Relaxed crystal structures

Hf2Zr3B10 (P6/mmm), relaxed in r2SCAN:
{"group": "P6/mmm", "cell": {"a": 3.155, "c": 17.612}, "sites": [["Zr", "1a", 0, 0, 0], ["Zr", "2e", 0, 0, 0.202], ["Hf", "2e", 0, 0, 0.4015], ["B", "4h", "1/3", "2/3", 0.101], ["B", "4h", "1/3", "2/3", 0.3034], ["B", "2d", "1/3", "2/3", 0.5]]}

Zr3B4N (P-6m2), relaxed in r2SCAN:
{"group": "P-6m2", "cell": {"a": 3.173, "c": 19.689}, "sites": [["Zr", "1e", "2/3", "1/3", 0], ["Zr", "2g", 0, 0, 0.1398], ["Zr", "2g", 0, 0, 0.3197], ["Zr", "1b", 0, 0, 0.5], ["N", "2h", "1/3", "2/3", 0.0694], ["B", "2h", "1/3", "2/3", 0.2305], ["B", "2i", "2/3", "1/3", 0.2286], ["B", "2h", "1/3", "2/3", 0.41], ["B", "2i", "2/3", "1/3", 0.4098]]}

HfZrBe4 (P6/mmm), relaxed in PBEsol:
{"group": "P6/mmm", "cell": {"a": 3.773, "c": 6.366}, "sites": [["Hf", "1a", 0, 0, 0], ["Zr", "1b", 0, 0, 0.5], ["Be", "4h", "1/3", "2/3", 0.2399]]}

Lu2ZrN3 (I4/mmm), relaxed in r2SCAN:
{"group": "I4/mmm", "cell": {"a": 3.306, "c": 13.993}, "sites": [["Zr", "2a", 0, 0, 0], ["Lu", "4e", 0, 0, 0.3336], ["N", "2b", 0, 0, 0.5], ["N", "4e", 0, 0, 0.1631]]}

HfZrAl6 (I4mm), relaxed in PBEsol:
{"group": "I4mm", "cell": {"a": 3.975, "c": 17.114}, "sites": [["Hf", "2a", 0, 0, 0.119], ["Zr", "2a", 0, 0, 0.8808], ["Al", "2a", 0, 0, 0.3748], ["Al", "2a", 0, 0, 0.6248], ["Al", "4b", 0, 0.5, 0.0005], ["Al", "4b", 0, 0.5, 0.249]]}

HfZrAl6 (P4/mmm), relaxed in PBEsol:
{"group": "P4/mmm", "cell": {"a": 3.92, "c": 8.896}, "sites": [["Hf", "1a", 0, 0, 0], ["Zr", "1d", 0.5, 0.5, 0.5], ["Al", "1b", 0, 0, 0.5], ["Al", "1c", 0.5, 0.5, 0], ["Al", "4i", 0, 0.5, 0.2484]]}

HfZrGa6 (I4mm), relaxed in PBEsol:
{"group": "I4mm", "cell": {"a": 3.919, "c": 17.281}, "sites": [["Hf", "2a", 0, 0, 0.119], ["Zr", "2a", 0, 0, 0.8814], ["Ga", "2a", 0, 0, 0.3763], ["Ga", "2a", 0, 0, 0.6236], ["Ga", "4b", 0, 0.5, 0.0007], ["Ga", "4b", 0, 0.5, 0.2493]]}

HfZrAl6 (I4/mmm), relaxed in r2SCAN:
{"group": "I4/mmm", "cell": {"a": 3.965, "c": 34.846}, "sites": [["Zr", "4e", 0, 0, 0.0585], ["Hf", "4e", 0, 0, 0.3132], ["Al", "4e", 0, 0, 0.4369], ["Al", "4e", 0, 0, 0.1876], ["Al", "4c", 0, 0.5, 0], ["Al", "8g", 0, 0.5, 0.1242], ["Al", "4d", 0, 0.5, 0.25]]}
